Relaxed structures: I4/mmm In(101) on P63mc MoN(11-20)

6 cells of In(101) on 1 of MoN(11-20), with [1-3-1] along [0001]; the film is strained by −0.3% and −1.8% in the plane and +1.9% along its normal. The learned potential PET-MAD placed the film on the substrate, for up to three pairs of terminations. DFT then relaxed up to 6 Å on each side of the interface, with the rest of the substrate held and the rest of the film rigid, and the same atoms of each slab alone.

The interface (In30Mo40N40), relaxed in r2SCAN+rVV10:
110
Lattice="5.6371 0 0 0 9.9304 0 0 0 40.32" pbc="T T F"
N 4.188 1.51 7.176
N 1.422 3.438 7.172
N 4.241 6.485 7.173
N 1.374 8.415 7.174
Mo 2.816 0.001 7.399
Mo 2.813 4.908 7.381
Mo 5.632 5.018 7.381
Mo 5.632 9.921 7.399
Mo 0.012 2.472 8.268
Mo 2.829 7.449 8.269
N 1.403 0.863 8.605
Mo 2.821 2.507 8.639
N 4.281 4.103 8.591
N 1.462 5.819 8.593
Mo 0.002 7.42 8.639
N 4.22 9.058 8.605
N 4.295 1.666 9.99
N 1.28 3.292 9.987
Mo 2.81 4.859 10.043
Mo 5.629 5.065 10.039
N 4.1 6.632 9.989
N 1.475 8.258 9.988
Mo 0.014 9.899 10.048
Mo 2.832 0.026 10.052
Mo 2.818 2.522 11.302
Mo 5.636 7.405 11.3
N 4.256 4.137 11.446
N 1.436 5.791 11.445
N 1.448 0.816 11.459
Mo 5.636 2.422 11.546
Mo 2.818 7.509 11.546
N 4.27 9.112 11.46
Mo 0.01 0.134 12.886
N 4.097 1.655 12.886
N 1.456 3.312 12.886
Mo 2.793 4.965 12.886
Mo 5.612 4.965 12.886
N 4.275 6.619 12.886
N 1.278 8.275 12.886
Mo 2.828 9.797 12.886
Mo 0.01 2.416 14.204
Mo 2.828 7.515 14.204
N 1.456 0.827 14.321
N 4.275 4.138 14.318
N 1.456 5.792 14.318
N 4.275 9.104 14.321
Mo 2.828 2.549 14.435
Mo 0.01 7.381 14.435
N 4.25 1.657 15.733
N 1.281 3.316 15.745
Mo 0.007 5.112 15.735
N 4.094 6.626 15.745
N 1.422 8.283 15.724
Mo 2.795 9.884 15.694
Mo 5.616 0.039 15.773
Mo 2.833 4.837 15.786
N 1.492 0.818 17.138
Mo 2.831 2.565 17.099
N 4.328 4.109 17.148
Mo 0.023 7.395 17.084
Mo 0.017 2.358 17.24
N 1.46 5.813 17.16
Mo 2.836 7.548 17.24
N 4.27 9.108 17.177
Mo 2.825 4.889 18.536
Mo 0.044 0.119 18.584
N 4.144 1.637 18.601
N 1.378 3.332 18.577
N 4.177 6.613 18.581
N 1.3 8.296 18.61
Mo 0 5.049 18.663
Mo 2.847 9.815 18.663
N 1.518 0.925 19.83
N 4.294 4.071 19.841
Mo 0.034 2.414 19.916
Mo 0.045 7.264 19.915
Mo 2.855 7.573 19.873
Mo 2.879 2.598 20.005
N 1.498 5.805 19.963
N 4.311 9.057 19.951
In 4.302 0.424 21.837
In 1.416 4.588 21.878
In 1.483 1.353 22.351
In 4.248 3.663 22.392
In 4.229 6.747 22.376
In 1.404 8.191 22.365
In 1.475 5.013 24.943
In 4.283 9.777 24.867
In 1.416 1.681 25.306
In 4.239 3.165 25.309
In 4.305 6.542 25.286
In 1.478 8.273 25.275
In 5.059 1.614 27.935
In 2.24 3.269 27.935
In 5.059 4.924 27.935
In 2.24 6.579 27.935
In 5.059 8.234 27.935
In 2.24 9.889 27.935
In 3.165 1.587 30.609
In 0.347 3.243 30.609
In 3.165 4.898 30.609
In 0.347 6.553 30.609
In 3.165 8.208 30.609
In 0.347 9.863 30.609
In 1.263 1.589 33.335
In 4.081 3.244 33.335
In 1.263 4.899 33.335
In 4.081 6.554 33.335
In 1.263 8.209 33.335
In 4.081 9.864 33.335

The strained slab of I4/mmm In(101) alone (In30), relaxed in r2SCAN+rVV10:
30
Lattice="5.6371 0 0 0 9.9304 0 0 0 24" pbc="T T F"
In 3.354 1.63 6.583
In 0.536 3.285 6.583
In 3.354 4.94 6.583
In 0.536 6.595 6.583
In 3.354 8.25 6.583
In 0.536 9.905 6.583
In 1.536 1.606 9.338
In 4.354 3.261 9.338
In 1.536 4.917 9.338
In 4.354 6.572 9.338
In 1.536 8.227 9.338
In 4.354 9.882 9.338
In 5.205 1.597 11.993
In 2.387 3.252 11.993
In 5.205 4.908 11.993
In 2.387 6.563 11.993
In 5.205 8.218 11.993
In 2.387 9.873 11.993
In 3.312 1.571 14.667
In 0.493 3.226 14.667
In 3.312 4.881 14.667
In 0.493 6.536 14.667
In 3.312 8.191 14.667
In 0.493 9.846 14.667
In 1.409 1.572 17.393
In 4.228 3.227 17.393
In 1.409 4.882 17.393
In 4.228 6.538 17.393
In 1.409 8.193 17.393
In 4.228 9.848 17.393

The interface (In30Mo40N40), relaxed in r2SCAN+rVV10:
110
Lattice="5.6371 0 0 0 9.9304 0 0 0 40.32" pbc="T T F"
N 1.451 0.957 7.18
N 4.27 3.988 7.192
N 1.453 5.939 7.188
N 4.266 8.97 7.184
Mo 0.028 2.392 7.38
Mo 2.852 2.537 7.407
Mo 0.032 7.383 7.407
Mo 2.85 7.53 7.381
Mo 5.631 0.042 8.478
Mo 2.825 4.908 8.487
Mo 0.007 5.015 8.497
Mo 2.812 9.88 8.477
N 4.185 1.625 8.62
N 1.34 3.333 8.602
N 4.16 6.589 8.603
N 1.365 8.297 8.621
N 1.481 0.824 10
Mo 2.813 2.588 10.019
N 4.279 4.144 9.983
N 1.462 5.778 9.981
Mo 5.631 7.337 10.017
N 4.299 9.098 10.001
Mo 5.635 2.415 10.097
Mo 2.814 7.512 10.1
Mo 0.005 0.136 11.426
Mo 2.827 4.908 11.393
Mo 0.008 5.019 11.388
Mo 2.825 9.794 11.428
N 4.102 1.655 11.452
N 1.415 3.314 11.456
N 4.237 6.616 11.457
N 1.282 8.272 11.451
Mo 0.01 2.416 12.761
Mo 2.828 7.515 12.761
N 1.456 0.827 12.878
N 4.275 4.138 12.876
N 1.456 5.792 12.876
N 4.275 9.104 12.878
Mo 2.828 2.549 12.993
Mo 0.01 7.381 12.993
Mo 2.793 0 14.31
Mo 5.612 0 14.31
N 4.275 1.654 14.31
N 1.278 3.31 14.31
Mo 2.828 4.832 14.31
Mo 0.01 5.099 14.31
N 4.097 6.62 14.31
N 1.456 8.277 14.31
Mo 2.834 2.572 15.638
Mo 0.015 7.358 15.638
N 1.462 0.825 15.73
N 4.302 4.136 15.72
N 1.484 5.794 15.72
N 4.28 9.105 15.73
Mo 0.008 2.388 15.862
Mo 2.827 7.542 15.862
N 4.097 1.651 17.15
Mo 2.808 4.92 17.148
Mo 5.626 5.011 17.147
N 1.279 8.278 17.149
Mo 5.635 0.12 17.165
N 1.426 3.314 17.164
N 4.244 6.616 17.164
Mo 2.817 9.81 17.165
Mo 5.631 2.415 18.509
Mo 2.813 7.515 18.508
N 1.451 0.852 18.59
N 4.304 4.134 18.587
N 1.486 5.796 18.587
N 4.269 9.078 18.59
Mo 2.832 2.582 18.729
Mo 0.013 7.347 18.729
N 4.174 1.575 19.838
N 1.355 8.355 19.837
Mo 5.591 0.054 19.937
Mo 2.795 4.809 19.893
Mo 5.613 5.12 19.893
Mo 2.772 9.877 19.939
N 1.321 3.337 19.962
N 4.139 6.593 19.962
In 1.347 2.066 21.846
In 4.165 7.866 21.843
In 4.16 1.161 22.354
In 4.232 4.251 22.367
In 1.413 5.678 22.367
In 1.342 8.769 22.351
In 1.35 2.57 24.888
In 4.167 7.323 24.875
In 4.235 0.713 25.287
In 4.15 4.076 25.27
In 1.331 5.822 25.271
In 1.417 9.18 25.291
In 0.547 0.818 27.914
In 3.366 2.473 27.914
In 0.547 4.128 27.914
In 3.366 5.784 27.914
In 0.547 7.439 27.914
In 3.366 9.094 27.914
In 2.441 0.792 30.588
In 5.259 2.447 30.588
In 2.441 4.102 30.588
In 5.259 5.757 30.588
In 2.441 7.412 30.588
In 5.259 9.067 30.588
In 4.343 0.793 33.314
In 1.525 2.448 33.314
In 4.343 4.103 33.314
In 1.525 5.758 33.314
In 4.343 7.414 33.314
In 1.525 9.069 33.314

The interface (In30Mo40N40), relaxed in r2SCAN+rVV10:
110
Lattice="5.6371 0 0 0 9.9304 0 0 0 40.32" pbc="T T F"
N 1.451 5.931 6.823
N 4.244 8.988 6.792
Mo 2.841 7.53 6.934
Mo 0.034 7.427 6.951
N 4.201 6.532 8.068
N 1.401 8.34 8.13
N 4.222 1.556 8.229
N 1.36 3.403 8.212
Mo 2.744 4.979 8.249
Mo 0.107 5.057 8.204
Mo 2.912 9.85 8.235
Mo 5.545 9.87 8.208
Mo 2.823 2.545 9.27
N 1.436 0.856 9.449
N 4.265 4.109 9.453
Mo 5.629 7.415 9.512
Mo 0.004 2.451 9.62
N 1.425 5.812 9.588
Mo 2.812 7.473 9.606
N 4.272 9.074 9.589
Mo 0.014 0.14 10.96
N 4.104 1.669 10.971
N 1.484 3.274 10.962
Mo 0.006 4.882 10.952
Mo 2.849 4.931 10.951
N 4.284 6.603 10.969
N 1.295 8.276 10.971
Mo 2.81 9.84 10.987
Mo 0.01 2.416 12.285
Mo 2.828 7.515 12.285
N 1.456 0.827 12.402
N 4.275 4.138 12.399
N 1.456 5.792 12.399
N 4.275 9.104 12.402
Mo 2.828 2.549 12.516
Mo 0.01 7.381 12.516
Mo 2.793 0 13.834
Mo 5.612 0 13.834
N 4.275 1.654 13.834
N 1.278 3.31 13.834
Mo 2.828 4.832 13.834
Mo 0.01 5.099 13.834
N 4.097 6.62 13.834
N 1.456 8.277 13.834
Mo 2.828 2.549 15.151
Mo 0.01 7.381 15.151
N 1.456 0.827 15.266
N 4.275 4.138 15.268
N 1.456 5.792 15.268
N 4.275 9.104 15.266
Mo 0.013 2.429 15.399
Mo 2.825 7.538 15.375
Mo 5.618 4.985 16.626
Mo 0.014 0.119 16.733
N 4.101 1.647 16.676
N 1.448 3.304 16.692
Mo 2.804 4.935 16.737
N 4.255 6.619 16.698
N 1.278 8.273 16.712
Mo 2.813 9.795 16.679
Mo 5.628 2.41 18.036
N 1.512 0.859 18.142
N 4.334 4.154 18.122
N 1.397 5.8 18.105
Mo 2.859 7.469 18.065
N 4.238 9.094 18.09
Mo 2.828 2.624 18.205
Mo 0.029 7.428 18.239
Mo 5.612 0.043 19.384
N 4.192 1.611 19.435
Mo 2.817 4.888 19.405
N 1.324 3.351 19.467
Mo 0.041 5.12 19.578
N 4.142 6.593 19.593
N 1.354 8.323 19.59
Mo 2.858 9.826 19.576
N 1.565 5.87 20.864
Mo 0.032 7.317 20.868
Mo 2.853 7.649 20.886
N 4.386 9.079 20.894
In 1.416 1.891 21.365
In 4.248 3.097 21.383
In 1.303 4.635 22.746
In 4.112 0.374 22.756
In 4.203 6.376 23.206
In 1.431 8.533 23.225
In 0.254 0.208 25.441
In 3.009 1.688 25.458
In 0.185 3.355 25.474
In 3.059 4.83 25.473
In 0.517 6.656 25.63
In 3.358 8.297 25.657
In 2.507 0.035 28.257
In 5.326 1.69 28.257
In 2.507 3.345 28.257
In 5.326 5 28.257
In 2.507 6.655 28.257
In 5.326 8.31 28.257
In 4.401 0.061 30.931
In 1.582 1.716 30.931
In 4.401 3.371 30.931
In 1.582 5.027 30.931
In 4.401 6.681 30.931
In 1.582 8.337 30.931
In 0.666 0.06 33.657
In 3.485 1.715 33.657
In 0.666 3.37 33.657
In 3.485 5.025 33.657
In 0.666 6.68 33.657
In 3.485 8.335 33.657
